Relaxed surfaces of Ca4Ni3O10 (Pbca)

Miller indices refer to the conventional cell with roughly a = 5.2 Å, b = 12.0 Å, c = 12.2 Å. A slab's termination, or an adsorbate's site, needn't be the most stable one. Unless it was free, the lattice is the bulk crystal's, which may come from another functional.

A (001) slab with H added as an adsorbate (16 Ca, 1 H, 12 Ni and 40 O atoms, net moment 1 μB), relaxed in r2SCAN with the first 22 atoms held:
69
Lattice="5.1906 0 0 0 12.0644 0 0 0 26.3419" pbc="T T F"
O 1.843 1.582 6.169
O 0.746 7.612 6.177
Ni 0.33 1.555 7.067
O 2.406 5.64 7.105
Ni 2.259 7.592 7.076
O 0.18 11.666 7.092
O 0.141 3.323 7.202
Ca 5.171 5.645 7.175
O 2.456 9.358 7.182
Ca 2.608 11.673 7.164
Ca 2.62 3.193 7.707
Ca 5.155 9.222 7.706
O 4.001 1.281 8.258
O 3.779 7.318 8.272
O 1.255 1.291 8.585
O 1.337 7.335 8.599
Ni 5.174 0 8.893
Ni 2.605 6.038 8.905
O 3.852 4.753 9.173
O 3.925 10.78 9.169
O 1.417 4.744 9.525
O 1.17 10.769 9.519
Ca 2.614 8.871 9.995
Ca 0.001 2.818 10.143
O 5.051 8.709 10.513
Ca 2.574 0.395 10.592
Ca 0.036 6.469 10.626
O 5.008 0.431 10.739
O 2.727 2.685 10.694
O 2.774 6.485 10.736
Ni 2.787 4.509 10.772
Ni 4.985 10.496 10.757
O 3.279 10.429 11.531
O 4.482 4.489 11.56
O 1.882 4.568 12.313
O 0.674 10.458 12.318
O 2.418 0.445 13.032
Ni 0.216 4.503 13.109
O 0.145 6.473 13.142
Ni 2.368 10.53 13.088
Ca 5.177 0.43 13.247
O 0.225 2.694 13.175
Ca 2.629 6.498 13.27
Ca 2.693 2.769 13.439
O 2.394 8.756 13.423
Ca 5.158 8.871 13.832
O 3.744 10.795 14.297
O 4.037 4.67 14.361
O 1.284 4.775 14.727
O 1.314 10.872 14.664
Ni 2.617 0.082 14.909
Ni 5.154 6.044 14.991
O 3.931 1.341 15.095
O 3.799 7.261 15.179
O 1.489 1.388 15.594
O 1.083 7.371 15.626
Ca 0.043 3.124 16.023
Ca 2.555 9.271 15.984
Ca 2.521 5.767 16.626
O 5.09 9.412 16.612
O 2.834 11.712 16.692
Ca 0.052 11.786 16.652
Ni 2.935 1.55 16.832
O 4.973 5.699 16.796
Ni 4.823 7.676 16.849
O 2.703 3.428 17.136
O 4.489 1.616 17.7
O 3.372 7.665 17.764
H 3.126 3.41 18.009

A (001) slab with H added as an adsorbate (16 Ca, 1 H, 12 Ni and 40 O atoms, net moment 1 μB), relaxed in r2SCAN with the first 22 atoms held:
69
Lattice="5.1906 0 0 0 12.0644 0 0 0 26.3419" pbc="T T F"
O 1.843 1.582 6.169
O 0.746 7.612 6.177
Ni 0.33 1.555 7.067
O 2.406 5.64 7.105
Ni 2.259 7.592 7.076
O 0.18 11.666 7.092
O 0.141 3.323 7.202
Ca 5.171 5.645 7.175
O 2.456 9.358 7.182
Ca 2.608 11.673 7.164
Ca 2.62 3.193 7.707
Ca 5.155 9.222 7.706
O 4.001 1.281 8.258
O 3.779 7.318 8.272
O 1.255 1.291 8.585
O 1.337 7.335 8.599
Ni 5.174 0 8.893
Ni 2.605 6.038 8.905
O 3.852 4.753 9.173
O 3.925 10.78 9.169
O 1.417 4.744 9.525
O 1.17 10.769 9.519
Ca 2.615 8.873 9.984
Ca 0.011 2.806 10.198
O 5.051 8.708 10.482
Ca 2.578 0.389 10.586
Ca 0.039 6.48 10.621
O 5.01 0.425 10.743
O 2.732 2.686 10.713
O 2.771 6.487 10.734
Ni 2.787 4.515 10.77
Ni 4.987 10.487 10.756
O 3.281 10.42 11.528
O 4.478 4.521 11.554
O 1.878 4.582 12.308
O 0.676 10.422 12.319
O 2.406 0.439 13.019
O 0.212 2.677 13.075
Ni 0.211 4.488 13.095
Ni 2.375 10.518 13.088
Ca 5.177 0.419 13.238
O 0.147 6.461 13.167
Ca 2.627 6.492 13.291
Ca 2.686 2.762 13.414
O 2.433 8.745 13.45
Ca 5.182 8.885 13.906
O 3.748 10.816 14.291
O 4.036 4.644 14.361
O 1.281 4.724 14.725
O 1.315 10.866 14.655
Ni 2.602 0.088 14.895
Ni 5.172 5.991 15
O 3.908 1.356 15.087
O 3.843 7.236 15.248
O 1.457 1.382 15.582
O 1.114 7.329 15.628
Ca 2.572 9.303 16.029
Ca 0.018 3.114 16.072
O 5.018 9.385 16.551
Ca 0.014 11.758 16.625
Ca 2.515 5.718 16.662
O 2.81 11.708 16.677
Ni 2.902 1.534 16.831
O 4.978 5.622 16.807
Ni 4.839 7.614 16.805
O 2.666 3.4 17.166
O 4.454 1.579 17.708
O 3.324 7.688 17.683
H 3.105 3.372 18.031

A (001) slab with H added as an adsorbate (16 Ca, 1 H, 12 Ni and 40 O atoms, net moment 1 μB), relaxed in r2SCAN with the first 22 atoms held:
69
Lattice="5.1906 0 0 0 12.0644 0 0 0 26.3419" pbc="T T F"
O 1.843 1.582 6.169
O 0.746 7.612 6.177
Ni 0.33 1.555 7.067
O 2.406 5.64 7.105
Ni 2.259 7.592 7.076
O 0.18 11.666 7.092
O 0.141 3.323 7.202
Ca 5.171 5.645 7.175
O 2.456 9.358 7.182
Ca 2.608 11.673 7.164
Ca 2.62 3.193 7.707
Ca 5.155 9.222 7.706
O 4.001 1.281 8.258
O 3.779 7.318 8.272
O 1.255 1.291 8.585
O 1.337 7.335 8.599
Ni 5.174 0 8.893
Ni 2.605 6.038 8.905
O 3.852 4.753 9.173
O 3.925 10.78 9.169
O 1.417 4.744 9.525
O 1.17 10.769 9.519
Ca 2.615 8.869 9.995
Ca 5.19 2.823 10.121
O 5.054 8.709 10.507
Ca 2.576 0.397 10.595
Ca 0.033 6.465 10.631
O 5.01 0.431 10.741
O 2.722 2.684 10.678
O 2.774 6.484 10.735
Ni 2.786 4.507 10.768
Ni 4.988 10.494 10.759
O 3.283 10.426 11.538
O 4.478 4.475 11.553
O 1.88 4.568 12.307
O 0.679 10.449 12.325
O 2.426 0.44 13.036
Ni 0.211 4.51 13.1
O 0.113 6.491 13.138
Ni 2.374 10.528 13.098
Ca 5.178 0.433 13.229
O 0.234 2.702 13.195
Ca 2.624 6.497 13.283
O 2.406 8.756 13.442
Ca 2.687 2.783 13.473
Ca 5.149 8.863 13.85
O 3.753 10.801 14.32
O 4.035 4.667 14.357
O 1.278 4.811 14.684
O 1.318 10.866 14.675
Ni 2.613 0.084 14.919
Ni 5.131 6.04 14.988
O 3.932 1.334 15.1
O 3.749 7.221 15.231
O 1.481 1.372 15.542
O 1.054 7.381 15.642
Ca 0.13 3.167 16.024
Ca 2.571 9.241 15.979
Ca 2.51 5.629 16.641
Ca 5.188 11.701 16.579
O 4.992 9.405 16.682
O 2.786 11.775 16.715
Ni 2.895 1.679 16.82
O 4.964 5.643 16.794
Ni 4.864 7.61 16.844
O 2.386 3.35 16.968
O 4.406 1.632 17.655
O 3.227 7.652 17.813
H 3.342 7.974 18.711

A (001) slab with H added as an adsorbate (16 Ca, 1 H, 12 Ni and 40 O atoms, net moment 1 μB), relaxed in r2SCAN with the first 22 atoms held:
69
Lattice="5.1906 0 0 0 12.0644 0 0 0 26.3419" pbc="T T F"
O 1.843 1.582 6.169
O 0.746 7.612 6.177
Ni 0.33 1.555 7.067
O 2.406 5.64 7.105
Ni 2.259 7.592 7.076
O 0.18 11.666 7.092
O 0.141 3.323 7.202
Ca 5.171 5.645 7.175
O 2.456 9.358 7.182
Ca 2.608 11.673 7.164
Ca 2.62 3.193 7.707
Ca 5.155 9.222 7.706
O 4.001 1.281 8.258
O 3.779 7.318 8.272
O 1.255 1.291 8.585
O 1.337 7.335 8.599
Ni 5.174 0 8.893
Ni 2.605 6.038 8.905
O 3.852 4.753 9.173
O 3.925 10.78 9.169
O 1.417 4.744 9.525
O 1.17 10.769 9.519
Ca 5.164 2.838 9.972
Ca 2.581 8.848 10.174
O 2.721 2.678 10.478
Ca 2.553 0.44 10.612
Ca 0.008 6.427 10.601
O 5.01 0.453 10.724
O 5.047 8.715 10.697
Ni 2.789 4.457 10.76
O 2.77 6.46 10.755
Ni 4.992 10.54 10.764
O 4.496 4.38 11.539
O 3.303 10.537 11.547
O 1.907 4.398 12.325
O 0.707 10.598 12.304
O 0.161 6.47 13.04
O 2.456 0.452 13.148
Ni 0.211 4.485 13.099
O 2.375 8.724 13.142
Ni 2.379 10.536 13.089
Ca 2.608 6.462 13.227
Ca 5.159 0.455 13.291
O 0.169 2.713 13.457
Ca 5.091 8.81 13.478
Ca 2.611 2.836 13.884
O 4.028 4.771 14.323
O 3.746 10.697 14.346
O 1.277 4.831 14.667
O 1.313 10.802 14.678
Ni 5.169 6.105 14.921
Ni 2.621 12.048 14.988
O 3.827 7.335 15.143
O 3.964 1.206 15.25
O 1.13 7.401 15.549
O 1.494 1.304 15.641
Ca 0.038 3.225 16.03
Ca 2.481 9.212 16.039
Ca 2.617 5.648 16.538
O 2.776 3.349 16.606
O 5.005 5.701 16.716
Ca 0.071 11.615 16.682
Ni 2.945 1.562 16.822
Ni 4.982 7.662 16.806
O 2.811 11.644 16.788
O 0.194 9.389 16.99
O 4.47 1.609 17.696
O 3.342 7.697 17.76
H 3.454 8.036 18.651

A (001) slab (16 Ca, 12 Ni and 40 O atoms), relaxed in r2SCAN with the first 22 atoms held:
68
Lattice="5.1906 0 0 0 12.0644 0 0 0 26.3419" pbc="T T F"
O 1.843 1.582 6.169
O 0.746 7.612 6.177
Ni 0.33 1.555 7.067
O 2.406 5.64 7.105
Ni 2.259 7.592 7.076
O 0.18 11.666 7.092
O 0.141 3.323 7.202
Ca 5.171 5.645 7.175
O 2.456 9.358 7.182
Ca 2.608 11.673 7.164
Ca 2.62 3.193 7.707
Ca 5.155 9.222 7.706
O 4.001 1.281 8.258
O 3.779 7.318 8.272
O 1.255 1.291 8.585
O 1.337 7.335 8.599
Ni 5.174 0 8.893
Ni 2.605 6.038 8.905
O 3.852 4.753 9.173
O 3.925 10.78 9.169
O 1.417 4.744 9.525
O 1.17 10.769 9.519
Ca 5.168 2.83 10.018
Ca 2.611 8.86 10.049
O 2.719 2.675 10.498
O 5.055 8.707 10.528
Ca 2.572 0.417 10.612
Ca 0.013 6.446 10.619
O 5.018 0.436 10.743
Ni 2.781 4.463 10.756
O 2.763 6.467 10.757
Ni 4.997 10.501 10.754
O 4.479 4.421 11.535
O 3.302 10.472 11.536
O 1.884 4.419 12.314
O 0.705 10.47 12.31
O 2.42 0.437 13.101
Ni 0.187 4.463 13.092
O 0.169 6.468 13.094
Ni 2.401 10.5 13.091
Ca 5.166 0.416 13.232
Ca 2.608 6.444 13.232
O 0.124 2.675 13.346
O 2.46 8.706 13.319
Ca 2.57 2.831 13.836
Ca 0.016 8.861 13.804
O 4.014 4.744 14.323
O 3.763 10.769 14.324
O 1.258 4.752 14.677
O 1.328 10.781 14.677
Ni 0.011 6.036 14.946
Ni 2.577 -0.001 14.95
O 3.852 1.288 15.26
O 3.932 7.33 15.253
O 1.407 1.281 15.588
O 1.184 7.317 15.581
Ca 0.022 3.19 16.138
Ca 2.565 9.223 16.142
O 2.739 3.32 16.637
Ca 2.576 5.641 16.678
O 5.003 5.636 16.746
O 5.043 9.356 16.657
Ca 0.015 11.672 16.685
Ni 2.926 1.552 16.778
Ni 4.855 7.589 16.774
O 2.775 11.663 16.751
O 4.438 1.581 17.678
O 3.343 7.61 17.673
